Relaxed structures from a DFT study of a Ga dangling bond (backed by three N) near the interface of Al2SiO5 on GaN(0001)

They can include metastable forms and reference structures, such as a clean host or a free molecule. Learned potentials proposed many of the starting structures, and made any amorphous part.

A reaction's end (Al30FGa75H4N75O76Si15, net moment 1 μB), relaxed in HSE06:
276
Lattice="11.4785 0 0 -0.4415 11.47 0 0.5053 -0.5656 23.5528" pbc="T T T"
N 3.574 0.934 0.035
N 0.455 1.677 0.076
N 2.684 3.973 0.088
N 8.057 5.562 0.086
N 10.272 7.854 0.071
N 7.225 8.609 0.056
N 0.985 10.141 0.059
N 9.369 10.88 0.084
Ga 8.447 0.733 0.5
Ga 5.372 1.502 0.493
Ga 3.62 7.544 0.527
Ga 10.672 3.022 0.642
Ga 7.554 3.744 0.551
Ga 4.492 4.524 0.583
Ga 1.401 5.307 0.617
Ga 9.863 6.011 0.605
Ga 6.678 6.832 0.627
Ga 5.836 9.839 0.559
Ga 2.81 10.565 0.593
Ga 2.232 2.205 0.691
Ga 0.576 8.335 0.658
Ga 8.925 9.089 0.724
Ga -0.343 11.39 0.721
N 8.455 0.704 2.481
N 5.381 1.461 2.475
N 7.579 3.755 2.517
N 3.6 7.576 2.528
N 5.832 9.895 2.526
N 2.28 2.209 2.615
N 10.674 2.999 2.589
N 4.494 4.513 2.554
N 1.412 5.31 2.575
N 9.811 6.053 2.567
N 6.705 6.824 2.584
N 0.548 8.345 2.591
N 8.932 9.115 2.64
N 2.747 10.633 2.555
N -0.359 11.394 2.638
Ga 6.697 0.203 3.159
Ga 3.631 0.941 3.192
Ga 0.514 1.722 3.239
Ga 8.896 2.487 3.164
Ga 5.816 3.244 3.16
Ga 2.734 4.015 3.191
Ga 11.13 4.785 3.208
Ga 8.03 5.54 3.174
Ga 4.927 6.304 3.167
Ga 1.871 7.075 3.227
Ga 10.259 7.829 3.224
Ga 7.139 8.608 3.196
Ga 4.065 9.351 3.17
Ga 0.993 10.128 3.227
Ga 9.335 10.914 3.218
N 6.698 0.205 5.12
N 8.908 2.492 5.12
N 5.815 3.251 5.122
N 8.03 5.545 5.133
N 4.926 6.31 5.129
N 4.054 9.367 5.136
N 3.615 0.953 5.153
N 0.525 1.726 5.183
N 2.727 4.013 5.152
N 11.129 4.783 5.156
N 1.854 7.082 5.175
N 10.25 7.849 5.173
N 7.137 8.615 5.151
N 0.977 10.139 5.173
N 9.347 10.917 5.165
Ga 11.567 -0.061 5.796
Ga 8.457 0.723 5.767
Ga 5.374 1.477 5.774
Ga 2.297 2.234 5.804
Ga 10.671 3.002 5.777
Ga 7.579 3.76 5.757
Ga 4.493 4.532 5.769
Ga 1.417 5.294 5.792
Ga 9.799 6.055 5.765
Ga 6.689 6.818 5.751
Ga 3.626 7.587 5.796
Ga 0.54 8.362 5.813
Ga 8.906 9.122 5.774
Ga 5.809 9.891 5.771
Ga 2.742 10.639 5.808
N 8.461 0.737 7.713
N 5.363 1.485 7.726
N 10.677 3.006 7.728
N 7.578 3.761 7.712
N 4.484 4.537 7.726
N 1.419 5.305 7.741
N 9.806 6.06 7.709
N 6.681 6.818 7.702
N 3.623 7.586 7.748
N 8.903 9.132 7.735
N 5.8 9.899 7.725
N 11.568 -0.056 7.753
N 2.293 2.235 7.776
N 0.543 8.383 7.769
N 2.733 10.639 7.772
Ga 6.697 0.218 8.336
Ga 11.135 4.788 8.35
Ga 8.025 5.558 8.3
Ga 10.246 7.846 8.329
Ga 7.115 8.601 8.318
Ga 9.342 10.938 8.329
Ga 3.62 0.945 8.402
Ga 0.51 1.732 8.379
Ga 8.916 2.513 8.366
Ga 5.803 3.273 8.356
Ga 2.734 4.036 8.393
Ga 4.928 6.304 8.402
Ga 1.862 7.088 8.394
Ga 4.051 9.353 8.419
Ga 0.971 10.167 8.443
N 8.041 5.568 10.224
N 6.697 0.24 10.268
N 0.494 1.734 10.342
N 8.932 2.538 10.333
N 5.794 3.286 10.307
N 11.151 4.794 10.295
N 1.846 7.102 10.336
N 10.239 7.852 10.276
N 7.098 8.59 10.265
N 9.315 10.983 10.286
N 3.621 0.934 10.378
N 2.718 4.043 10.368
N 4.926 6.281 10.367
N 4.054 9.322 10.374
N 0.956 10.206 10.445
Ga 9.796 6.063 10.844
Ga 8.866 9.166 10.755
Ga 8.427 0.763 10.931
Ga 5.388 1.488 10.916
Ga 2.273 2.235 10.88
Ga 7.574 3.822 10.863
Ga 6.708 6.798 10.909
Ga 0.514 8.376 10.929
Ga 5.819 9.906 10.912
Ga 11.483 -0.023 11.015
Ga 10.694 3.046 10.978
Ga 4.479 4.525 11.047
Ga 1.403 5.34 10.976
Ga 3.607 7.544 11.096
Ga 2.784 10.604 11.1
H 9.142 8.875 12.54
O 9.76 5.57 12.643
O 6.093 10.257 12.636
O 2.235 2.063 12.737
O 7.52 3.803 12.717
O 6.907 6.433 12.695
O 0.578 8.34 12.738
O 8.346 1.048 12.817
O 5.46 1.761 12.79
O 11.089 0.361 12.884
O 11.135 3.15 12.875
O 4.17 4.109 12.92
O 1.165 5.464 12.879
O 3.533 7.049 12.851
O 3.234 10.339 12.872
F 9.429 8.034 13.087
Al 7.109 2.216 13.414
Al 0.62 1.764 13.519
Al 11.099 4.822 13.517
Al 8.205 5.353 13.537
Al 3.863 2.147 13.584
Al 9.512 0.161 13.862
Al 2.294 6.452 13.864
O 8.281 9.984 14.008
Si 6.57 9.99 14.115
Al 6.389 6.966 14.329
Si 0.626 8.699 14.271
Si 2.843 10.714 14.377
Si 4.36 4.623 14.468
O 1.296 10.146 14.515
O 3.441 0.809 14.605
O 6.019 8.583 14.648
O 8.984 4.376 14.798
O 5.621 5.489 14.825
O 8.098 6.838 14.781
Al 8.954 8.406 14.903
O 1.499 7.525 15.027
O 7.164 2.381 15.083
O 4.166 3.119 15.123
O 3.038 5.361 15.126
O 10.748 8.321 15.106
O 6.601 -0.355 15.169
O 0.807 1.693 15.189
O 11.248 5.361 15.255
O 9.741 0.725 15.441
O 3.59 10.24 15.823
Si 9.854 4.811 16.035
Al 0.079 6.952 16.338
O 8.612 9.18 16.39
Al 1.12 0.862 16.608
Si 6.749 2.407 16.584
Al 5.236 11.044 16.626
O 5.391 1.473 16.832
Al 3.741 2.361 16.767
O 10.176 3.479 16.923
O 9.67 6.168 16.934
O 0.795 10.607 16.949
Al 9.524 1.216 17.023
O 1.77 3.497 17.044
Al 2.763 5.023 16.991
O 6.653 3.855 17.229
O 2.762 0.979 17.294
O 1.449 6.202 17.331
Al 2.711 10.631 17.379
O 7.844 1.588 17.547
O 4.056 3.874 17.711
O 3.866 6.598 17.721
O 11.286 8.119 17.654
Al 0.239 3.278 17.778
O 6.685 6.746 17.757
Si 8.173 9.646 17.814
O 6.576 10.108 17.766
O 11.303 1.397 17.893
Si 0.467 9.467 18.083
O 9.431 -0.339 18.204
Al 8.422 6.704 18.21
O 2.105 9.099 18.239
O 4.271 10.796 18.183
Al 2.345 7.319 18.413
Si 5.294 6.885 18.544
Al 5.594 4.085 18.588
O 8.455 8.406 18.813
Al 5.473 10.046 19.211
Al 10.763 0.17 19.281
O 11.348 4.074 19.291
O 8.837 5.292 19.259
O 4.986 8.299 19.291
O 11.318 10.269 19.296
Al 7.545 1.727 19.41
O 9.17 2.532 19.497
O 6.199 2.811 19.64
O 5.361 5.567 19.564
Si 9.755 4.082 19.695
O 7.129 0.068 19.969
O 2.056 6.956 20.031
O 10.679 0.911 20.929
O 5.349 10.027 21.072
O 1.417 2.566 21.314
O 10.075 3.836 21.332
O 2.313 4.73 21.304
O 9.385 7.299 21.317
O 1.767 -0.355 21.355
O 7.642 1.972 21.359
O 4.599 2.627 21.415
O 6.341 7.486 21.364
O 2.912 9.033 21.379
O 8.031 9.835 21.357
Si 6.227 2.938 21.522
Al 0.447 4.236 21.529
O 6.682 4.479 21.506
Al 5.645 5.87 21.515
O 0.297 6.045 21.483
Si 2.39 6.362 21.483
O 4.03 6.682 21.503
Al 4.597 8.436 21.522
O 0.224 8.663 21.474
Si 6.755 10.793 21.482
Al 9.418 2.152 21.551
Al 7.919 8.122 21.711
Al 0.829 0.999 21.777
Al 3.039 3.217 21.797
Si 1.516 9.598 21.84
Si 10.87 7.326 21.869
H 4.021 0.369 22.57
H 8.525 5.004 22.62
H 9.878 10.236 22.62
N 7.169 -0.339 23.253
N 9.448 1.94 23.443
N 6.299 2.699 23.424
N 2.302 6.531 23.369
N 11.679 4.18 23.501
N 5.458 5.722 23.536
N 4.619 8.748 23.494

A reaction's end (Al30FGa75H4N75O76Si15, net moment 1 μB), relaxed in HSE06:
276
Lattice="11.4785 0 0 -0.4415 11.47 0 0.5053 -0.5656 23.5528" pbc="T T T"
N 3.581 0.928 0.04
N 0.459 1.667 0.064
N 2.687 3.967 0.097
N 8.066 5.555 0.091
N 10.276 7.849 0.076
N 7.232 8.604 0.069
N 0.99 10.14 0.054
N 9.375 10.872 0.089
Ga 8.454 0.728 0.501
Ga 5.38 1.494 0.498
Ga 3.632 7.54 0.538
Ga 10.677 3.008 0.646
Ga 7.565 3.734 0.551
Ga 4.5 4.517 0.587
Ga 1.409 5.301 0.633
Ga 9.868 6.008 0.62
Ga 6.686 6.824 0.638
Ga 5.844 9.837 0.569
Ga 2.813 10.559 0.599
Ga 2.234 2.195 0.694
Ga 0.58 8.335 0.664
Ga 8.933 9.084 0.736
Ga -0.338 11.384 0.724
N 8.466 0.693 2.486
N 5.393 1.449 2.482
N 7.593 3.744 2.521
N 3.611 7.566 2.538
N 5.843 9.885 2.536
N 2.286 2.197 2.619
N 10.684 2.985 2.595
N 4.504 4.502 2.559
N 1.421 5.3 2.587
N 9.82 6.044 2.579
N 6.717 6.813 2.594
N 0.556 8.337 2.598
N 2.753 10.622 2.562
N -0.351 11.383 2.642
N 8.942 9.104 2.651
Ga 6.71 0.192 3.173
Ga 3.64 0.93 3.197
Ga 8.905 2.473 3.176
Ga 5.828 3.233 3.164
Ga 2.744 4.002 3.197
Ga 11.138 4.772 3.217
Ga 8.041 5.529 3.187
Ga 4.938 6.292 3.176
Ga 1.88 7.066 3.236
Ga 10.27 7.82 3.24
Ga 7.151 8.597 3.211
Ga 4.075 9.344 3.18
Ga 1 10.12 3.24
Ga 9.346 10.903 3.231
Ga 0.522 1.706 3.252
N 6.716 0.19 5.136
N 8.92 2.472 5.134
N 5.83 3.238 5.125
N 8.045 5.532 5.146
N 4.942 6.297 5.136
N 4.068 9.357 5.145
N 3.628 0.939 5.157
N 0.534 1.702 5.199
N 2.739 3.996 5.157
N 11.14 4.767 5.165
N 1.865 7.069 5.183
N 10.264 7.836 5.188
N 7.154 8.601 5.166
N 0.985 10.128 5.189
N 9.361 10.896 5.179
Ga 11.571 -0.082 5.83
Ga 8.479 0.7 5.793
Ga 5.388 1.464 5.777
Ga 2.308 2.217 5.811
Ga 10.684 2.985 5.789
Ga 7.593 3.745 5.768
Ga 4.506 4.517 5.773
Ga 1.429 5.278 5.798
Ga 9.814 6.043 5.782
Ga 6.703 6.805 5.769
Ga 3.64 7.574 5.799
Ga 0.554 8.348 5.829
Ga 8.92 9.106 5.802
Ga 5.824 9.874 5.788
Ga 2.754 10.626 5.818
N 8.493 0.701 7.744
N 5.378 1.474 7.724
N 10.694 2.986 7.739
N 7.597 3.746 7.722
N 4.499 4.521 7.726
N 1.432 5.283 7.745
N 9.828 6.049 7.728
N 6.699 6.806 7.722
N 3.641 7.571 7.745
N 5.82 9.879 7.744
N 11.563 -0.087 7.798
N 2.302 2.213 7.781
N 0.564 8.365 7.785
N 8.924 9.102 7.767
N 2.746 10.625 7.783
Ga 6.71 0.209 8.338
Ga 8.046 5.545 8.316
Ga 3.638 0.932 8.408
Ga 0.521 1.707 8.395
Ga 8.933 2.49 8.374
Ga 5.818 3.26 8.364
Ga 2.75 4.014 8.395
Ga 11.149 4.768 8.361
Ga 4.94 6.288 8.406
Ga 1.887 7.065 8.394
Ga 10.277 7.83 8.364
Ga 7.137 8.585 8.358
Ga 4.063 9.335 8.426
Ga 9.345 10.886 8.414
Ga 0.99 10.146 8.469
N 8.07 5.564 10.24
N 6.706 0.243 10.257
N 8.95 2.509 10.331
N 5.812 3.28 10.311
N 11.161 4.768 10.308
N 1.888 7.064 10.326
N 10.305 7.83 10.32
N 7.127 8.577 10.311
N 3.639 0.926 10.377
N 0.5 1.697 10.357
N 2.737 4.015 10.364
N 4.936 6.268 10.362
N 4.067 9.303 10.379
N 9.296 10.875 10.418
N 0.988 10.182 10.478
Ga 5.401 1.482 10.935
Ga 2.285 2.213 10.886
Ga 7.596 3.809 10.859
Ga 9.823 6.047 10.873
Ga 6.712 6.778 10.921
Ga 8.9 9.033 10.887
Ga 5.831 9.905 10.897
Ga 8.422 0.744 10.96
Ga 10.702 3.016 10.982
Ga 1.425 5.308 10.964
Ga 0.59 8.341 10.966
Ga 11.492 -0.06 11.06
Ga 4.495 4.518 11.054
Ga 3.634 7.525 11.117
Ga 2.82 10.604 11.11
H 10.613 9.684 12.416
F 8.83 8.273 12.571
O 5.979 10.413 12.593
O 2.243 2.095 12.746
O 7.566 3.834 12.704
O 9.789 5.646 12.698
O 6.803 6.351 12.692
O 8.34 1.134 12.814
O 5.45 1.834 12.793
O 1.005 8.169 12.773
O 11.084 0.436 12.899
O 11.121 3.167 12.88
O 4.153 4.165 12.925
O 1.172 5.457 12.859
O 3.564 7.057 12.889
O 3.284 10.441 12.878
Al 7.099 2.281 13.417
Al 0.633 1.804 13.529
Al 11.131 4.83 13.501
Al 8.196 5.415 13.525
Al 3.867 2.244 13.605
Al 2.144 6.653 13.786
Al 9.503 0.252 13.869
O 8.161 10.172 13.921
Si 6.484 10.117 14.056
Si 0.574 8.816 14.198
Al 6.354 7.016 14.291
Si 2.88 10.798 14.379
Si 4.258 4.766 14.457
O 6.027 8.658 14.537
O 10.515 8.888 14.476
O 1.349 10.2 14.462
O 3.474 0.894 14.643
Al 8.81 8.598 14.642
O 8.109 6.946 14.662
O 8.837 4.428 14.85
O 5.523 5.609 14.877
O 6.498 -0.28 15.15
O 7.107 2.419 15.087
O 4.085 3.249 15.139
O 2.926 5.499 15.105
O 1.168 7.537 15.089
O 0.816 1.728 15.197
O 11.226 5.249 15.272
O 9.727 0.824 15.438
O 3.576 10.282 15.834
Si 9.803 4.747 16.03
O 8.554 9.213 16.252
Al 0.103 6.765 16.438
Al 5.641 -0.385 16.637
Al 1.109 0.867 16.599
Si 6.701 2.44 16.589
O 5.341 1.516 16.845
Al 3.684 2.396 16.75
O 10.124 3.384 16.894
O 9.722 6.106 16.949
O 0.802 10.617 16.899
Al 9.512 1.346 17.01
O 1.755 3.518 17.011
Al 2.765 5.037 16.975
O 6.621 3.885 17.244
O 2.736 0.996 17.313
O 1.462 6.189 17.433
O 11.178 8.183 17.373
Al 2.686 10.645 17.388
O 7.804 1.616 17.541
O 4.017 3.887 17.741
O 3.89 6.609 17.711
O 6.707 6.757 17.746
Si 8.168 9.676 17.694
O 6.556 10.131 17.723
Al 11.71 3.252 17.752
O 11.32 1.397 17.896
Si 0.417 9.441 17.966
O 9.415 -0.311 18.133
Al 8.44 6.726 18.188
O 2.044 9.06 18.187
O 4.245 10.797 18.202
Si 5.322 6.89 18.533
Al 2.414 7.327 18.458
Al 5.562 4.083 18.604
O 8.492 8.446 18.701
Al 10.745 0.128 19.235
O 11.319 4.097 19.219
Al 5.485 10.052 19.197
O 11.264 10.193 19.212
O 8.837 5.319 19.264
O 4.994 8.303 19.275
Al 7.532 1.731 19.398
O 9.152 2.551 19.484
O 5.372 5.581 19.565
O 6.185 2.81 19.651
Si 9.751 4.098 19.683
O 7.135 0.063 19.958
O 2.066 6.971 20.064
O 10.672 0.893 20.89
O 5.359 10.025 21.067
O 1.737 -0.37 21.321
O 1.406 2.57 21.321
O 10.099 3.825 21.314
O 2.317 4.73 21.32
O 9.386 7.31 21.314
O 7.643 1.964 21.354
O 4.597 2.62 21.428
O 6.349 7.491 21.367
O 2.927 9.052 21.38
O 8.038 9.832 21.355
Al 9.422 2.142 21.528
Si 6.227 2.932 21.523
O 6.682 4.474 21.511
Al 5.657 5.873 21.518
O 0.286 6.034 21.486
Si 2.408 6.359 21.506
O 4.044 6.686 21.515
Al 4.607 8.444 21.535
O 0.231 8.65 21.473
Si 6.763 10.791 21.476
Al 0.449 4.236 21.571
Al 7.923 8.125 21.73
Al 0.816 0.991 21.759
Al 3.037 3.209 21.805
Si 1.517 9.595 21.831
Si 10.871 7.321 21.873
H 4.033 0.363 22.575
H 8.534 5.001 22.625
H 9.884 10.225 22.625
N 7.177 -0.345 23.253
N 9.459 1.932 23.43
N 6.307 2.692 23.427
N 2.309 6.527 23.38
N 11.684 4.175 23.521
N 5.467 5.717 23.542
N 4.627 8.745 23.503

A reaction's end (Al30FGa75H3N75O76Si15), relaxed in HSE06:
275
Lattice="11.4785 0 0 -0.4415 11.47 0 0.5053 -0.5656 23.5528" pbc="T T T"
N 3.582 0.925 0.04
N 0.46 1.663 0.064
N 2.688 3.963 0.098
N 8.067 5.552 0.09
N 10.277 7.846 0.077
N 7.232 8.6 0.068
N 0.991 10.136 0.055
N 9.376 10.869 0.089
Ga 8.455 0.725 0.5
Ga 5.381 1.492 0.498
Ga 7.567 3.73 0.55
Ga 3.632 7.537 0.538
Ga 10.679 3.005 0.646
Ga 4.501 4.514 0.587
Ga 1.411 5.298 0.633
Ga 9.868 6.005 0.62
Ga 6.686 6.821 0.638
Ga 5.845 9.834 0.569
Ga 2.814 10.556 0.599
Ga 2.235 2.192 0.694
Ga 0.581 8.332 0.664
Ga 8.933 9.081 0.735
Ga -0.337 11.381 0.723
N 8.467 0.69 2.486
N 5.394 1.446 2.482
N 7.594 3.741 2.52
N 3.612 7.564 2.538
N 5.844 9.882 2.536
N 2.287 2.193 2.619
N 10.685 2.982 2.595
N 4.505 4.499 2.559
N 1.422 5.297 2.587
N 9.821 6.042 2.579
N 6.717 6.81 2.594
N 0.557 8.335 2.598
N 2.754 10.619 2.562
N -0.35 11.38 2.642
N 8.943 9.101 2.651
Ga 6.712 0.189 3.172
Ga 3.641 0.927 3.197
Ga 8.906 2.47 3.176
Ga 5.829 3.23 3.163
Ga 2.746 3.999 3.196
Ga 11.139 4.769 3.216
Ga 8.041 5.526 3.186
Ga 4.939 6.29 3.175
Ga 1.881 7.064 3.236
Ga 10.27 7.818 3.239
Ga 7.151 8.594 3.211
Ga 4.076 9.341 3.18
Ga 1 10.117 3.24
Ga 9.346 10.9 3.23
Ga 0.523 1.703 3.252
N 6.718 0.187 5.137
N 8.921 2.468 5.134
N 5.831 3.235 5.125
N 8.045 5.529 5.146
N 4.943 6.294 5.136
N 4.069 9.354 5.146
N 3.629 0.935 5.157
N 0.535 1.699 5.199
N 2.74 3.993 5.156
N 11.141 4.764 5.163
N 1.866 7.066 5.183
N 10.264 7.834 5.188
N 7.154 8.598 5.166
N 0.986 10.126 5.189
N 9.361 10.894 5.179
Ga 11.572 -0.085 5.83
Ga 8.48 0.696 5.794
Ga 5.389 1.461 5.777
Ga 2.309 2.214 5.81
Ga 10.684 2.982 5.787
Ga 7.594 3.741 5.767
Ga 4.507 4.514 5.772
Ga 1.43 5.275 5.796
Ga 9.814 6.04 5.779
Ga 6.704 6.803 5.769
Ga 3.64 7.571 5.798
Ga 0.555 8.346 5.827
Ga 8.92 9.104 5.801
Ga 5.825 9.871 5.789
Ga 2.754 10.624 5.819
N 8.496 0.696 7.747
N 5.379 1.47 7.725
N 10.694 2.984 7.737
N 7.598 3.742 7.721
N 4.5 4.518 7.726
N 1.433 5.281 7.744
N 9.828 6.045 7.723
N 6.699 6.803 7.723
N 3.641 7.569 7.745
N 5.82 9.876 7.745
N 11.564 -0.089 7.799
N 2.304 2.211 7.78
N 0.565 8.364 7.782
N 8.923 9.101 7.766
N 2.745 10.622 7.784
Ga 6.712 0.206 8.339
Ga 8.047 5.541 8.312
Ga 3.639 0.93 8.408
Ga 0.523 1.707 8.391
Ga 8.934 2.486 8.373
Ga 5.819 3.256 8.363
Ga 2.75 4.012 8.393
Ga 11.15 4.766 8.359
Ga 4.939 6.285 8.405
Ga 1.886 7.063 8.391
Ga 10.276 7.826 8.357
Ga 7.137 8.583 8.358
Ga 4.063 9.333 8.427
Ga 9.348 10.882 8.419
Ga 0.989 10.144 8.471
N 8.071 5.56 10.236
N 6.71 0.239 10.258
N 8.951 2.502 10.331
N 5.813 3.277 10.309
N 11.163 4.767 10.306
N 1.885 7.063 10.323
N 10.302 7.827 10.306
N 7.125 8.574 10.316
N 3.64 0.923 10.377
N 0.504 1.703 10.352
N 2.737 4.014 10.363
N 4.933 6.266 10.362
N 4.065 9.303 10.38
N 9.308 10.864 10.428
N 0.977 10.181 10.484
Ga 5.404 1.478 10.936
Ga 2.29 2.213 10.885
Ga 7.598 3.804 10.858
Ga 9.825 6.046 10.869
Ga 6.71 6.772 10.913
Ga 8.899 9.025 10.878
Ga 5.828 9.904 10.903
Ga 8.428 0.735 10.963
Ga 10.703 3.017 10.98
Ga 1.426 5.308 10.964
Ga 0.584 8.336 10.954
Ga 11.498 -0.047 11.05
Ga 4.496 4.514 11.052
Ga 3.629 7.526 11.115
Ga 2.814 10.602 11.113
F 8.964 8.327 12.578
O 5.986 10.418 12.596
O 2.247 2.085 12.745
O 7.566 3.833 12.702
O 9.792 5.635 12.691
O 6.819 6.366 12.685
O 8.356 1.129 12.816
O 5.458 1.833 12.793
O 0.931 8.202 12.759
O 11.102 0.389 12.893
O 11.125 3.152 12.878
O 4.155 4.165 12.922
O 1.17 5.458 12.859
O 3.54 7.073 12.887
O 3.294 10.448 12.877
Al 7.11 2.275 13.417
Al 0.635 1.779 13.52
Al 11.132 4.82 13.498
Al 8.2 5.418 13.519
Al 3.873 2.239 13.604
Al 2.145 6.638 13.801
Al 9.515 0.229 13.864
O 8.155 10.161 13.927
Si 6.479 10.111 14.062
Si 0.563 8.829 14.203
Al 6.364 7.023 14.288
Si 2.889 10.797 14.381
Si 4.269 4.761 14.455
O 6.002 8.655 14.533
O 1.362 10.201 14.463
O 3.484 0.893 14.647
O 8.12 6.96 14.646
O 10.528 8.919 14.56
Al 8.832 8.607 14.652
O 8.831 4.433 14.849
O 5.535 5.608 14.863
O 7.111 2.414 15.088
O 4.096 3.246 15.137
O 2.936 5.493 15.105
O 1.172 7.537 15.078
O 6.498 -0.285 15.157
O 0.816 1.715 15.189
O 11.224 5.249 15.267
O 9.732 0.81 15.432
O 3.581 10.28 15.838
Si 9.801 4.748 16.027
O 8.524 9.2 16.262
Al 0.103 6.77 16.43
Al 5.639 -0.387 16.644
Al 1.105 0.856 16.593
Si 6.7 2.436 16.589
Al 3.681 2.389 16.746
O 5.341 1.512 16.847
O 10.124 3.382 16.885
O 9.719 6.107 16.944
O 0.8 10.607 16.9
Al 9.51 1.333 17.003
O 1.757 3.512 17
Al 2.766 5.031 16.974
O 6.618 3.881 17.242
O 2.731 0.99 17.309
O 1.463 6.186 17.423
O 11.18 8.17 17.394
Al 2.684 10.64 17.389
O 7.805 1.612 17.541
Al 11.71 3.247 17.74
O 4.015 3.881 17.74
O 3.89 6.605 17.709
O 6.707 6.755 17.748
Si 8.159 9.671 17.704
O 6.549 10.131 17.734
O 11.316 1.391 17.889
Si 0.417 9.435 17.973
O 9.412 -0.316 18.133
Al 8.441 6.725 18.188
O 2.046 9.057 18.191
O 4.239 10.797 18.209
Si 5.32 6.886 18.534
Al 2.411 7.322 18.453
Al 5.56 4.078 18.603
O 8.488 8.443 18.713
Al 10.744 0.127 19.233
O 11.322 4.092 19.208
Al 5.476 10.049 19.202
O 11.265 10.194 19.215
O 8.841 5.316 19.261
O 4.99 8.298 19.279
Al 7.534 1.729 19.399
O 9.154 2.549 19.484
O 5.37 5.576 19.565
O 6.186 2.807 19.651
Si 9.757 4.095 19.678
O 7.135 0.064 19.964
O 2.067 6.964 20.06
O 10.674 0.891 20.889
O 5.359 10.021 21.07
O 1.74 -0.373 21.323
O 1.408 2.567 21.322
O 10.106 3.823 21.309
O 2.318 4.726 21.321
O 9.388 7.303 21.316
O 7.646 1.966 21.355
O 4.599 2.617 21.428
O 6.349 7.487 21.367
O 2.926 9.046 21.38
O 8.039 9.828 21.356
Al 9.425 2.142 21.526
Si 6.229 2.93 21.523
O 6.683 4.472 21.511
Al 5.656 5.869 21.518
O 0.293 6.032 21.489
Si 2.406 6.355 21.505
O 4.042 6.681 21.516
Al 4.606 8.438 21.535
O 0.231 8.648 21.473
Si 6.764 10.788 21.477
Al 0.453 4.233 21.574
Al 7.924 8.12 21.728
Al 0.817 0.988 21.758
Al 3.039 3.206 21.805
Si 1.518 9.592 21.832
Si 10.873 7.318 21.874
H 4.034 0.36 22.575
H 8.534 4.999 22.625
H 9.884 10.222 22.625
N 7.178 -0.348 23.254
N 9.46 1.93 23.429
N 6.308 2.689 23.428
N 2.31 6.524 23.381
N 11.685 4.172 23.522
N 5.467 5.714 23.543
N 4.627 8.742 23.503
